Relaxed surfaces of KCu3Co4Mn2O12 (P321)

Miller indices refer to the conventional cell with roughly a = 5.0 Å, c = 12.0 Å. A slab's termination, or an adsorbate's site, needn't be the most stable one. Unless it was free, the lattice is the bulk crystal's, which may come from another functional.

A (0001) slab (8 Co, 6 Cu, 2 K, 4 Mn and 24 O atoms, net moment 12 μB), relaxed in r2SCAN+U:
44
Lattice="4.9017 0 0 0 8.4901 0 0 0 27.6783" pbc="T T F"
K 4.893 8.489 8.054
O 3.275 0.006 10.024
O 0.823 1.397 10.023
O 3.265 2.808 10.003
O 0.806 4.249 10.001
O 3.274 5.677 10.002
O 0.814 7.088 10.022
Mn 2.457 1.427 10.939
Mn 4.897 5.648 10.911
Co 4.898 2.833 10.968
Co 2.448 4.247 10.952
Co 2.456 7.071 10.989
Co 0.004 8.488 11.03
O 4.083 1.424 11.998
O 1.634 2.838 11.969
O 4.082 4.243 11.961
O 1.637 5.654 11.969
O 4.082 7.067 11.998
O 1.64 8.488 12.006
Cu 1.633 2.833 13.825
Cu 4.084 4.251 13.818
Cu 1.635 5.658 13.825
Cu 4.084 1.412 13.853
Cu 4.086 7.077 13.854
Cu 1.634 8.484 13.861
O 1.631 0.002 15.718
O 4.085 1.407 15.709
O 1.632 2.821 15.681
O 4.091 4.247 15.672
O 1.631 5.668 15.68
O 4.088 7.081 15.71
Co 2.455 4.247 16.649
Co 2.447 1.412 16.71
Mn 0.006 2.818 16.739
Co 0.005 5.664 16.689
Co 4.899 8.488 16.726
Mn 2.446 7.087 16.767
O 0.814 1.437 17.675
O 3.274 2.848 17.655
O 0.824 4.239 17.655
O 3.265 5.647 17.656
O 0.823 7.058 17.676
O 3.257 8.486 17.677
K 2.442 4.246 19.624

A (11-21) slab (20 Co, 15 Cu, 5 K, 10 Mn and 60 O atoms, net moment 30 μB), relaxed in r2SCAN+U with the first 44 atoms held:
110
Lattice="8.4901 0 0 4.245 12.3636 0 0 0 27.9032" pbc="T T F"
Co 1.415 1.348 11.921
Co 4.245 1.33 11.918
Mn 7.075 1.401 11.932
K 4.245 4.481 12.555
O 5.664 8.763 12.587
O 8.489 8.762 12.592
O 11.317 8.764 12.584
O 2.835 2.13 12.917
O 5.66 2.132 12.907
O 8.485 2.13 12.916
Cu 5.662 10.582 12.955
Cu 8.49 10.582 12.958
Cu 11.318 10.582 12.955
Co 4.245 7.633 13.193
Co 7.075 7.615 13.189
Mn 9.905 7.562 13.178
O 1.418 0.038 13.32
O 4.246 0.037 13.328
O 7.071 0.038 13.322
O 2.83 6.509 13.792
O 5.655 6.507 13.802
O 8.496 6.507 13.802
Co 8.49 0.844 14.32
Mn 2.83 0.915 14.334
Co 5.66 0.862 14.324
K 8.49 3.996 14.957
O 4.244 8.277 14.994
O 7.072 8.278 14.987
O 9.909 8.278 14.989
O 1.415 1.646 15.309
O 4.239 1.644 15.319
O 7.08 1.644 15.319
Cu 4.245 10.096 15.36
Cu 7.073 10.097 15.357
Cu 9.907 10.097 15.357
Co 2.83 7.129 15.591
Mn 5.66 7.076 15.58
Co 8.49 7.147 15.595
O 4.246 11.915 15.73
O 7.071 11.916 15.725
O 9.908 11.916 15.722
O 4.251 6.022 16.204
O 7.075 6.023 16.195
O 9.9 6.022 16.204
O 5.661 9.744 7.785
O 8.503 9.766 7.8
O 11.302 9.757 7.786
Cu 5.657 11.532 8.198
Cu 11.316 11.549 8.2
Cu 8.497 11.567 8.193
O 1.39 0.983 8.441
O 4.277 1.017 8.438
Co 4.245 8.705 8.416
Co 7.072 8.711 8.422
O 7.072 0.982 8.496
Mn 9.906 8.724 8.459
O 2.813 7.562 8.938
O 5.662 7.558 8.969
O 8.503 7.55 8.954
Mn 2.831 1.775 9.42
Co 5.656 1.707 9.486
Co 8.494 1.666 9.481
O 4.24 9.248 10.237
O 7.075 9.257 10.239
O 9.909 9.254 10.234
O 1.395 2.576 10.415
O 4.255 2.57 10.442
O 7.086 2.561 10.445
K 8.515 4.906 10.487
Cu 9.9 11.074 10.549
Cu 4.256 11.059 10.571
Cu 7.071 11.053 10.636
Mn 5.657 8.036 10.78
Co 2.836 8.091 10.791
Co 8.484 8.113 10.797
O 2.825 0.464 11.021
O 5.663 0.495 10.958
O 8.493 0.488 10.97
O 4.249 6.987 11.397
O 7.077 6.987 11.387
O 9.9 6.988 11.395
Co 1.417 0.375 16.725
Co 4.244 0.358 16.721
Mn 7.074 0.419 16.73
O 2.818 7.806 17.406
O 5.668 7.814 17.396
O 8.495 7.805 17.416
K 4.279 3.545 17.598
O 2.835 1.196 17.672
O 5.661 1.188 17.668
O 8.484 1.192 17.676
Cu 8.493 9.645 17.671
Cu 11.31 9.64 17.652
Cu 5.667 9.655 17.659
Mn 9.906 6.501 17.969
Co 4.26 6.637 18.013
Co 7.06 6.603 18.01
O 11.316 11.433 18.141
O 5.668 11.438 18.158
O 8.487 11.436 18.166
O 2.82 5.637 18.65
O 8.51 5.623 18.671
O 5.654 5.673 18.689
Co 4.241 12.332 19.127
Co 9.912 12.357 19.141
Mn 2.833 0.109 19.152
K 8.394 3.105 19.717
O 7.089 0.6 20.087
O 1.408 0.704 20.058
O 4.235 0.664 20.081

A (11-20) slab (20 Co, 15 Cu, 5 K, 10 Mn and 60 O atoms, net moment 31.9 μB), relaxed in r2SCAN+U with the first 37 atoms held:
110
Lattice="8.4901 0 0 0 12.1183 0 0 0 27.004" pbc="T T F"
O 2.835 3.826 11.871
O 5.66 3.826 11.862
O 8.485 3.826 11.871
O 0.006 8.292 11.871
O 2.83 8.292 11.862
O 5.655 8.292 11.871
Cu 1.417 0 12.684
Cu 4.245 0 12.687
Cu 7.073 0 12.684
O 1.418 1.856 12.682
O 4.246 1.856 12.689
O 7.071 1.856 12.684
O 1.419 10.262 12.684
O 4.244 10.262 12.689
O 7.072 10.262 12.682
Co 0 2.844 13.502
Mn 2.83 2.916 13.502
Co 5.66 2.862 13.502
K 0 6.059 13.502
Mn 5.66 9.202 13.502
Co 0 9.275 13.502
Co 2.83 9.256 13.502
O 1.415 3.826 14.313
O 4.239 3.826 14.322
O 7.08 3.826 14.322
O 1.41 8.292 14.322
O 4.251 8.292 14.322
O 7.075 8.292 14.313
Cu 0 0 15.138
Cu 2.828 0 15.135
Cu 5.662 0 15.135
O 0.001 1.856 15.14
O 2.826 1.856 15.135
O 5.663 1.856 15.133
O 2.827 10.262 15.133
O 5.664 10.262 15.135
O 8.489 10.262 15.14
O 1.378 1.834 7.706
O 4.273 1.832 7.717
O 4.217 10.286 7.717
O 7.112 10.284 7.706
Cu 1.39 0.007 7.818
Cu 4.245 0 7.809
O 7.076 1.82 7.782
O 1.414 10.299 7.782
Cu 7.1 12.112 7.818
Mn 2.829 2.783 8.513
Mn 5.661 9.335 8.513
Co 5.657 2.722 8.599
Co 8.489 2.709 8.598
Co 0.001 9.409 8.598
Co 2.834 9.396 8.599
O 1.401 3.775 9.346
O 7.089 8.343 9.346
O 4.251 3.763 9.356
O 7.078 3.767 9.379
O 1.412 8.351 9.379
O 4.239 8.355 9.356
K 0 6.059 9.859
Cu 0 0 10.24
Cu 2.833 -0.001 10.335
Cu 5.658 0.001 10.335
O 0.001 1.836 10.285
O 2.824 1.813 10.33
O 5.661 1.831 10.281
O 2.83 10.287 10.281
O 5.666 10.305 10.33
O 8.489 10.283 10.285
K 4.245 6.059 10.925
Co 1.425 2.85 11.046
Co 4.236 2.834 11.047
Co 4.254 9.284 11.047
Co 7.066 9.269 11.046
Mn 7.069 2.91 11.06
Mn 1.421 9.208 11.06
Co 4.246 2.834 15.954
Co 1.414 2.855 15.961
Mn 7.075 2.906 15.95
K 4.245 6.059 16.042
Mn 1.415 9.212 15.95
Co 4.244 9.284 15.954
Co 7.076 9.263 15.961
O 2.838 3.83 16.744
O 5.658 3.827 16.734
O 2.832 8.291 16.734
O 5.652 8.288 16.744
O 8.484 3.826 16.752
O 0.006 8.292 16.752
Cu 1.416 0.005 17.474
Cu 4.245 0 17.493
Cu 7.074 12.113 17.474
O 1.433 1.846 17.61
O 4.257 1.85 17.613
O 7.078 1.846 17.588
O 1.412 10.273 17.588
O 4.233 10.269 17.613
O 7.057 10.272 17.61
Co 0.016 2.9 18.4
Co 5.679 2.925 18.409
Mn 2.855 3.035 18.395
Mn 5.635 9.084 18.395
Co 2.811 9.193 18.409
Co 8.475 9.218 18.4
O 4.251 3.726 19.231
O 1.43 3.754 19.202
O 4.239 8.392 19.231
O 7.06 8.364 19.202
O 7.105 3.622 19.264
K 0 6.059 19.283
O 1.385 8.496 19.264

A (11-20) slab (20 Co, 15 Cu, 5 K, 10 Mn and 60 O atoms, net moment 31.9 μB), relaxed in r2SCAN+U with the first 37 atoms held:
110
Lattice="8.4901 0 0 0 12.1183 0 0 0 27.004" pbc="T T F"
O 2.835 3.826 11.871
O 5.66 3.826 11.862
O 8.485 3.826 11.871
O 0.006 8.292 11.871
O 2.83 8.292 11.862
O 5.655 8.292 11.871
Cu 1.417 0 12.684
Cu 4.245 0 12.687
Cu 7.073 0 12.684
O 1.418 1.856 12.682
O 4.246 1.856 12.689
O 7.071 1.856 12.684
O 1.419 10.262 12.684
O 4.244 10.262 12.689
O 7.072 10.262 12.682
Co 0 2.844 13.502
Mn 2.83 2.916 13.502
Co 5.66 2.862 13.502
K 0 6.059 13.502
Mn 5.66 9.202 13.502
Co 0 9.275 13.502
Co 2.83 9.256 13.502
O 1.415 3.826 14.313
O 4.239 3.826 14.322
O 7.08 3.826 14.322
O 1.41 8.292 14.322
O 4.251 8.292 14.322
O 7.075 8.292 14.313
Cu 0 0 15.138
Cu 2.828 0 15.135
Cu 5.662 0 15.135
O 0.001 1.856 15.14
O 2.826 1.856 15.135
O 5.663 1.856 15.133
O 2.827 10.262 15.133
O 5.664 10.262 15.135
O 8.489 10.262 15.14
O 1.378 1.835 7.699
O 4.275 1.831 7.715
O 4.215 10.288 7.715
O 7.112 10.284 7.699
Cu 1.401 0.008 7.821
Cu 4.245 0 7.814
O 7.073 1.817 7.782
O 1.417 10.301 7.782
Cu 7.089 12.11 7.821
Mn 2.827 2.785 8.511
Mn 5.663 9.333 8.511
Co 5.655 2.721 8.599
Co 8.488 2.706 8.597
Co 0.002 9.412 8.597
Co 2.835 9.397 8.599
O 1.399 3.774 9.344
O 7.091 8.345 9.344
O 4.251 3.762 9.355
O 7.078 3.766 9.377
O 1.412 8.353 9.377
O 4.239 8.356 9.355
K 0 6.059 9.859
Cu 0 0 10.247
Cu 5.66 0.001 10.326
O 0.001 1.835 10.284
O 2.824 1.811 10.337
O 5.661 1.832 10.28
O 2.829 10.287 10.28
O 5.666 10.307 10.337
O 8.489 10.284 10.284
Cu 2.83 12.117 10.326
K 4.245 6.059 10.925
Co 1.425 2.849 11.046
Co 4.236 2.833 11.047
Co 4.254 9.285 11.047
Co 7.065 9.27 11.046
Mn 7.068 2.91 11.06
Mn 1.422 9.209 11.06
Co 4.245 2.833 15.954
Co 1.416 2.857 15.956
Mn 7.076 2.906 15.954
K 4.245 6.059 16.049
Mn 1.414 9.212 15.954
Co 4.245 9.285 15.954
Co 7.075 9.261 15.956
O 2.838 3.833 16.742
O 5.658 3.825 16.733
O 8.486 3.83 16.744
O 0.004 8.288 16.744
O 2.832 8.293 16.733
O 5.653 8.285 16.742
Cu 1.413 0.012 17.474
Cu 4.245 0 17.495
Cu 7.077 12.106 17.474
O 7.071 1.836 17.595
O 1.427 1.853 17.604
O 4.248 1.851 17.614
O 1.419 10.282 17.595
O 4.242 10.267 17.614
O 7.063 10.265 17.604
Co 0.004 2.901 18.38
Co 5.669 2.925 18.401
Mn 2.845 3.041 18.394
Mn 5.645 9.078 18.394
Co 2.821 9.194 18.401
Co 8.486 9.217 18.38
O 4.245 3.733 19.228
O 7.095 3.663 19.239
O 1.412 3.754 19.207
O 4.245 8.385 19.228
O 7.079 8.364 19.207
O 1.395 8.455 19.239
K 0 6.059 19.378

A (11-22) slab (20 Co, 15 Cu, 5 K, 10 Mn and 60 O atoms, net moment 32 μB), relaxed in r2SCAN+U with the first 44 atoms held:
110
Lattice="8.4901 0 0 0 13.0721 0 0 0 28.2996" pbc="T T F"
O 2.827 7.064 12.324
O 5.664 7.063 12.326
O 8.489 7.061 12.331
Co 0 12.032 12.575
Co 5.66 12.049 12.582
Mn 2.83 12.099 12.602
Mn 1.415 5.774 12.687
Co 4.245 5.841 12.714
Co 7.075 5.824 12.707
Cu 0 8.783 13.025
Cu 2.828 8.784 13.022
Cu 5.662 8.784 13.022
O 0.006 4.622 13.106
O 2.83 4.626 13.097
O 5.655 4.622 13.106
O 0.001 10.502 13.723
O 2.826 10.504 13.718
O 5.663 10.505 13.716
O 1.415 12.639 13.695
O 4.239 12.636 13.703
O 7.08 12.635 13.703
K 0 1.941 13.78
O 1.419 6.144 14.598
O 4.244 6.142 14.603
O 7.072 6.145 14.596
Co 4.245 11.113 14.847
Co 1.415 11.13 14.854
Mn 7.075 11.18 14.874
Co 0 4.922 14.986
Co 2.83 4.905 14.979
Mn 5.66 4.855 14.959
Cu 1.417 7.865 15.294
Cu 4.245 7.864 15.297
Cu 7.073 7.865 15.294
O 1.41 3.703 15.378
O 4.251 3.703 15.378
O 7.075 3.707 15.369
O 1.418 9.586 15.988
O 4.246 9.583 15.995
O 7.071 9.585 15.99
O 2.835 11.716 15.975
O 5.66 11.72 15.967
O 8.485 11.717 15.975
K 4.245 1.022 16.052
O 2.86 8.944 7.708
O 8.459 8.959 7.736
O 5.655 8.93 7.787
Mn 1.419 7.78 8.129
Co 4.241 7.782 8.209
Co 7.07 7.8 8.22
O 5.665 6.546 8.548
O 8.481 6.55 8.529
O 2.827 6.554 8.518
Cu 0.003 10.624 8.494
Cu 2.84 10.595 8.494
Cu 5.64 10.601 8.518
O 2.827 12.302 9.146
O 5.628 12.348 9.081
O 0.036 12.367 9.082
K 0.032 4.021 9.156
O 4.241 7.978 10.106
O 7.07 7.992 10.11
O 1.419 7.989 10.164
Co 1.415 12.828 10.247
Co 4.246 12.816 10.237
Mn 7.076 12.918 10.202
Co 2.825 6.749 10.43
Mn 5.652 6.676 10.41
Co 0.002 6.783 10.446
O 1.401 5.54 10.827
O 4.252 5.534 10.835
O 7.08 5.54 10.816
Cu 1.413 9.678 10.826
Cu 4.251 9.691 10.769
Cu 7.072 9.67 10.839
O 0.013 0.462 11.34
O 5.644 0.46 11.331
O 2.835 0.446 11.352
O 7.07 11.343 11.539
O 1.419 11.388 11.483
O 4.246 11.384 11.487
K 4.262 2.493 12.372
O 0.002 5.211 16.9
O 2.82 5.222 16.897
O 5.665 5.225 16.889
Co 0.01 10.192 17.113
Co 5.647 10.209 17.132
Mn 1.419 3.83 17.2
Mn 2.831 10.284 17.156
Co 4.261 3.946 17.271
Co 7.055 3.918 17.258
Cu 0.001 6.968 17.451
Cu 2.833 6.984 17.464
Cu 5.656 6.991 17.459
O 0.021 2.836 17.718
O 2.817 2.838 17.684
O 5.651 2.861 17.722
O 0.015 8.639 18.245
O 1.411 10.837 18.186
O 4.237 10.849 18.204
K 0.017 0.219 18.261
O 2.867 8.644 18.297
O 5.639 8.652 18.277
O 7.089 10.793 18.252
Mn 7.119 9.38 19.413
Co 1.444 9.247 19.461
Co 4.272 9.33 19.543
O 0.013 9.593 20.501
O 5.709 9.604 20.543
O 2.905 9.489 20.575

A (11-23) slab (20 Co, 15 Cu, 5 K, 10 Mn and 60 O atoms, net moment 32 μB), relaxed in r2SCAN+U with the first 53 atoms held:
110
Lattice="8.4901 0 0 4.245 14.1744 0 0 0 28.2913" pbc="T T F"
O 2.827 5.385 11.971
O 5.664 5.384 11.973
O 8.489 5.381 11.977
Mn 1.415 4.053 12.122
O 5.66 11.94 12.122
O 8.485 11.935 12.13
O 11.325 11.935 12.13
Co 4.245 4.115 12.16
Co 7.075 4.1 12.15
O 2.83 2.855 12.343
O 5.655 2.85 12.351
O 8.496 2.85 12.351
K 8.49 0.095 12.587
Cu 2.828 6.971 12.935
Cu 5.662 6.971 12.935
Cu 8.49 6.969 12.938
Co 8.49 10.249 13.014
Co 5.66 10.265 13.024
Mn 11.32 10.311 13.052
O 2.826 8.557 13.898
O 5.663 8.559 13.896
O 8.491 8.555 13.902
O 1.419 4.113 14.068
O 4.244 4.11 14.073
O 7.072 4.114 14.066
Co 2.83 2.828 14.245
Mn 5.66 2.782 14.217
O 4.239 10.664 14.225
O 7.08 10.663 14.225
O 9.905 10.668 14.217
Co 8.49 2.844 14.255
O 1.41 1.578 14.446
O 4.251 1.579 14.446
O 7.075 1.583 14.438
K 8.49 12.998 14.682
Cu 4.245 5.698 15.033
Cu 7.073 5.699 15.031
Cu 9.907 5.699 15.031
Co 4.245 8.978 15.11
Mn 7.075 9.04 15.147
Co 9.905 8.993 15.119
O 4.246 7.283 15.998
O 7.071 7.286 15.993
O 9.908 7.287 15.991
O 2.827 2.843 16.161
O 5.664 2.841 16.163
O 8.489 2.839 16.168
Mn 1.415 1.511 16.313
Co 7.075 1.557 16.341
O 2.835 9.392 16.321
O 5.66 9.397 16.312
O 8.485 9.392 16.32
Co 4.245 1.573 16.35
O 5.652 8.025 7.846
O 2.872 8.058 7.757
O 8.452 8.074 7.786
Mn 9.912 6.843 7.949
Co 4.24 6.816 8.05
O 2.823 5.546 8.128
O 8.48 5.562 8.139
Co 7.07 6.843 8.065
K 8.548 3.081 8.212
O 5.669 5.532 8.16
Cu 5.637 9.567 8.829
Cu 8.493 9.597 8.808
Cu 11.334 9.563 8.804
O 5.625 11.213 9.664
O 8.526 11.233 9.67
O 11.317 11.156 9.722
O 4.241 6.652 9.947
Mn 5.657 5.329 10.019
Co 2.82 5.394 10.049
O 7.068 6.665 9.956
O 9.911 6.654 10.02
Co 8.496 5.425 10.075
O 1.402 4.122 10.236
O 4.255 4.108 10.242
O 7.077 4.123 10.222
K 4.25 1.433 10.728
Cu 4.248 8.245 10.86
Cu 7.071 8.204 10.94
Cu 9.904 8.22 10.928
Co 4.249 11.438 10.894
Mn 7.074 11.544 10.882
Co 9.902 11.461 10.906
O 4.247 9.802 11.831
O 9.907 9.812 11.823
O 7.071 9.753 11.869
O 2.81 0.437 16.634
O 8.516 0.428 16.676
O 5.654 0.455 16.658
K 4.203 11.777 16.869
Cu 2.82 4.493 17.025
Cu 5.664 4.494 17.007
Cu 8.496 4.491 17.022
Co 5.649 7.72 17.214
Co 8.501 7.717 17.222
Mn 2.829 7.79 17.268
O 2.792 5.982 18.126
O 5.645 5.998 18.069
O 8.511 5.99 18.099
O 7.072 8.099 18.419
O 4.238 8.154 18.365
O 9.91 8.16 18.385
Mn 7.03 6.533 19.342
Co 4.212 6.405 19.372
Co 9.875 6.447 19.461
O 5.644 6.548 20.449
O 2.742 6.436 20.507
O 8.453 6.54 20.493

A (10-10) slab (12 Co, 9 Cu, 3 K, 6 Mn and 36 O atoms, net moment 18 μB), relaxed in r2SCAN+U with the first 22 atoms held:
66
Lattice="4.9017 0 0 0 12.1183 0 0 0 26.891" pbc="T T F"
Cu 1.633 0 12.032
O 1.633 1.856 12.035
Mn 0 2.916 12.03
O 3.271 3.826 12.025
O 3.262 8.292 12.031
Co 0 9.256 12.03
O 1.631 10.262 12.033
Cu 4.084 0 13.444
O 4.082 1.856 13.442
Co 2.451 2.862 13.445
O 0.811 3.826 13.445
Mn 2.451 9.202 13.445
O 4.084 10.262 13.441
O 0.82 8.292 13.451
Cu 1.636 0 14.86
O 1.638 1.856 14.859
Co 0 2.844 14.86
O 3.271 3.826 14.866
K 0 6.059 14.86
O 3.271 8.292 14.855
Co 0 9.275 14.86
O 1.638 10.262 14.862
O 0.916 3.662 7.709
O 3.949 1.811 7.811
O 0.915 8.339 7.806
O 3.985 10.266 7.808
Co 2.439 9.215 7.915
Cu 3.972 12.096 7.945
Mn 2.424 2.888 7.957
Mn 4.898 9.217 9.134
O 1.599 1.817 9.233
Co 4.888 2.822 9.158
O 3.305 3.829 9.22
O 1.611 10.269 9.217
Cu 1.64 12.099 9.244
O 3.308 8.255 9.251
K 2.356 6.078 10.545
O 4.087 1.856 10.622
Co 2.453 2.839 10.64
O 0.821 3.805 10.598
O 0.822 8.309 10.606
Co 2.453 9.271 10.631
O 4.09 10.258 10.63
Cu 4.082 12.111 10.618
Cu 4.072 0.002 16.28
O 4.077 1.864 16.269
Mn 2.457 2.913 16.271
O 0.834 3.838 16.28
O 0.81 8.29 16.295
Co 2.451 9.252 16.261
O 4.078 10.255 16.27
Cu 1.642 0.002 17.649
O 1.601 1.833 17.654
Co 4.896 2.844 17.749
O 3.301 3.875 17.663
O 3.302 8.252 17.679
O 1.605 10.279 17.657
Mn 4.89 9.24 17.758
K 1.604 6.017 18.015
Cu 3.985 0.015 18.928
Co 2.43 2.84 19.015
Co 2.443 9.282 18.978
O 3.989 1.828 19.085
O 0.929 3.72 19.126
O 0.916 8.36 19.094
O 3.989 10.297 19.075

A (01-11) slab (12 Co, 9 Cu, 3 K, 6 Mn and 36 O atoms, net moment 20.8 μB), relaxed in r2SCAN+U with the first 26 atoms held:
66
Lattice="4.9017 0 0 -2.4509 12.8403 0 0 0 28.7733" pbc="T T F"
Mn 0 4.623 12.092
O 1.638 12.493 12.336
O 1.633 3.624 12.447
Co 0 11.56 12.661
O -1.631 10.631 12.981
Cu 1.633 1.872 13.058
O 0.811 5.95 13.127
Co 2.451 5.04 13.446
O 1.631 0.121 13.673
K 0 8.525 13.724
O 4.082 4.089 13.775
Co 2.451 12.01 14.003
O 0.811 11.101 14.321
Cu 4.084 2.338 14.39
O 3.271 6.42 14.468
Co 0 5.491 14.787
O 4.084 0.586 15.001
O 1.638 4.558 15.112
Mn 0 12.427 15.356
Cu 1.636 2.807 15.727
O -1.631 11.57 15.662
O 0.82 6.884 15.793
Mn 2.451 6.027 16.099
O 1.638 1.056 16.342
O -0.818 5.028 16.453
Co 0 0.123 16.667
O 0.905 4.056 7.806
Mn 2.444 3.306 8.193
O 3.976 2.236 8.453
Cu 3.977 0.559 9.205
O 3.31 4.648 9.159
Co -0.007 3.645 9.404
O 1.529 11.609 9.682
O 1.582 2.691 9.822
K 2.487 7.17 9.957
Co -0.011 10.675 10.11
O -1.538 9.745 10.291
Cu 1.609 0.977 10.452
O 0.824 5.038 10.464
Co 2.451 4.108 10.789
O -0.854 12.059 11.01
O 4.081 3.175 11.104
Mn 2.447 11.031 11.288
Cu 4.077 1.413 11.715
O 0.855 10.135 11.663
O 3.273 5.495 11.797
O 0.817 12.024 16.972
Cu 4.075 3.264 17.057
O 3.317 7.393 17.107
Co 0.02 6.429 17.512
O 4.076 1.51 17.664
O 1.595 5.395 17.729
K 2.357 9.975 17.714
Co 2.45 0.552 17.997
Cu 1.624 3.68 18.342
O -1.644 12.506 18.317
O 1.004 7.698 18.508
Co 2.496 6.836 18.719
O 1.607 1.969 18.989
O -0.899 5.883 19.14
Mn -0.018 1.005 19.422
Cu 3.946 4.104 19.537
O 3.305 0.058 19.624
O 3.972 2.44 20.316
Co 2.429 1.395 20.568
O 0.897 0.634 20.969

A (10-10) slab (12 Co, 9 Cu, 3 K, 6 Mn and 36 O atoms, net moment 22 μB), relaxed in r2SCAN+U:
66
Lattice="4.9017 0 0 0 12.1183 0 0 0 26.8888" pbc="T T F"
O 1.533 1.845 7.774
O 3.399 3.763 7.821
O 3.354 8.377 7.767
O 1.503 10.32 7.809
Cu 1.513 0.035 7.933
Co 0.031 2.936 7.877
Mn 4.882 9.233 7.916
K 2.712 6.053 9.145
Co 2.456 2.844 9.151
O 0.86 8.273 9.204
Co 2.434 9.303 9.155
O 4.039 10.304 9.232
Cu 4.041 0.01 9.299
O 4.047 1.824 9.271
O 0.866 3.91 9.257
Cu 1.614 0.011 10.607
O 1.62 1.873 10.624
Mn 4.899 2.923 10.627
O 3.274 3.827 10.607
O 3.257 8.307 10.592
Co 4.897 9.258 10.626
O 1.62 10.261 10.617
Cu 4.085 0.005 12.026
O 4.08 1.865 12.038
Co 2.446 2.869 12.027
O 0.806 3.832 12.045
O 0.814 8.29 12.025
Mn 2.446 9.202 12.021
O 4.079 10.262 12.019
Cu 1.632 0 13.444
O 1.636 1.858 13.449
Co 4.898 2.847 13.45
K 0.001 6.059 13.444
O 3.268 8.289 13.428
Co 4.898 9.271 13.439
O 1.636 10.26 13.44
O 3.268 3.83 13.461
O 0.806 8.286 14.844
O 4.079 1.856 14.87
Mn 2.446 2.916 14.867
O 0.814 3.828 14.864
Co 2.446 9.249 14.861
O 4.08 10.253 14.851
Cu 4.085 12.113 14.863
O 1.62 1.857 16.272
Co 4.897 2.86 16.263
O 3.257 3.811 16.297
O 3.274 8.292 16.282
Mn 4.899 9.195 16.262
O 1.62 10.245 16.265
Cu 1.614 12.107 16.282
O 0.866 8.209 17.632
O 4.047 10.294 17.618
Cu 4.041 12.108 17.59
O 4.039 1.814 17.657
Co 2.434 2.816 17.734
O 0.86 3.846 17.685
K 2.712 6.065 17.743
Co 2.456 9.274 17.738
Mn 4.882 2.886 18.972
Co 0.031 9.182 19.012
Cu 1.513 12.084 18.956
O 1.503 1.798 19.08
O 3.354 3.742 19.121
O 3.399 8.355 19.068
O 1.533 10.273 19.115

A (02-21) slab (20 Co, 15 Cu, 5 K, 10 Mn and 60 O atoms, net moment 33.1 μB), relaxed in r2SCAN+U with the first 43 atoms held:
110
Lattice="4.9017 0 0 -2.4509 24.6055 0 0 0 26.6315" pbc="T T F"
O -1.631 17.171 11.27
Co 0 16.202 11.434
O 1.638 15.229 11.603
O -0.82 23.755 11.551
Co 2.451 22.763 11.722
Cu 1.636 13.401 11.925
O 0.811 21.813 11.888
O 0.811 4.989 11.961
Co 2.451 4.04 12.128
O 1.638 11.574 12.246
O 4.082 3.048 12.298
Co 0 10.6 12.415
Cu 4.084 1.22 12.62
O 3.271 9.632 12.579
O 0.82 17.413 12.653
Mn 2.451 16.518 12.815
O 1.633 23.997 12.937
K 0 7.433 12.97
O -0.818 15.474 13.003
Mn 0 22.954 13.125
Cu -0.818 13.646 13.32
O -1.631 22.058 13.287
O 3.271 5.235 13.361
Co 0 4.266 13.525
O -0.82 11.818 13.642
O 1.638 3.292 13.694
Co 2.451 10.826 13.812
Cu 1.636 1.465 14.015
O 0.811 9.877 13.979
O -1.64 17.658 14.052
Co 0 16.709 14.219
O -0.813 24.242 14.337
O 1.631 15.717 14.389
Co 2.451 23.269 14.506
O 0.82 5.477 14.744
Cu 1.633 13.889 14.711
O 0.82 22.3 14.67
Mn 2.451 4.581 14.906
O 1.633 12.061 15.028
O 4.084 3.538 15.093
K 2.451 20.102 15.061
Mn 0 11.017 15.215
O 3.271 10.122 15.378
O 3.412 4.268 7.846
Co 0.025 3.415 8.037
O 1.524 2.336 8.098
O -1.542 16.579 8.458
Cu 1.504 0.572 8.597
O 1.517 14.719 8.833
Mn -0.016 15.812 8.765
O -0.938 23.342 8.777
K 2.7 6.673 8.994
O 0.907 21.408 9.075
Mn 2.434 22.282 9.061
O 0.873 4.624 9.223
Co 2.458 3.543 9.294
Cu 1.525 12.945 9.297
O 1.532 11.105 9.478
O 4.046 2.546 9.568
O 3.367 9.178 9.789
Co -0.008 10.12 9.758
Cu 4.048 0.759 9.913
O 0.861 16.963 9.896
Co 2.442 15.956 10.002
O -0.862 14.958 10.245
O 1.588 23.559 10.185
Co -0.012 22.557 10.283
O -1.585 21.55 10.502
O 3.283 4.744 10.574
Cu -0.832 13.166 10.595
Mn 0.004 3.848 10.736
O 1.624 2.821 10.904
O -0.852 11.346 10.863
K 0.1 19.389 10.855
Mn 2.448 10.29 10.976
Cu 1.62 0.982 11.212
O 0.855 9.351 11.21
Cu 4.072 1.698 15.398
O 0.865 17.926 15.416
Co 2.442 16.926 15.656
O 1.625 24.478 15.721
O -0.86 15.917 15.753
Co 0.003 23.487 15.897
Cu -0.849 14.115 16.036
O 3.32 5.764 16.124
O -1.641 22.555 16.06
O 1.594 3.699 16.413
Co 0.019 4.747 16.367
O -0.85 12.322 16.396
Co 2.436 11.354 16.642
Cu 1.601 1.905 16.706
O 0.853 10.317 16.735
O -1.552 18.091 16.825
Mn -0.013 17.226 16.894
K 2.407 8.18 16.976
O 1.593 0.129 17.067
O 1.52 16.159 17.162
Cu 1.522 14.336 17.348
O 0.864 22.713 17.403
Mn 2.463 23.685 17.365
Co 2.494 4.949 17.624
O 1.005 5.845 17.555
O 1.511 12.569 17.782
O 3.999 3.933 17.884
Co -0.041 11.515 17.906
Cu 3.925 2.108 17.977
O 3.355 10.681 18.131
O 3.977 0.349 18.53
Co 0.029 23.871 18.613
O -1.498 23.049 18.806
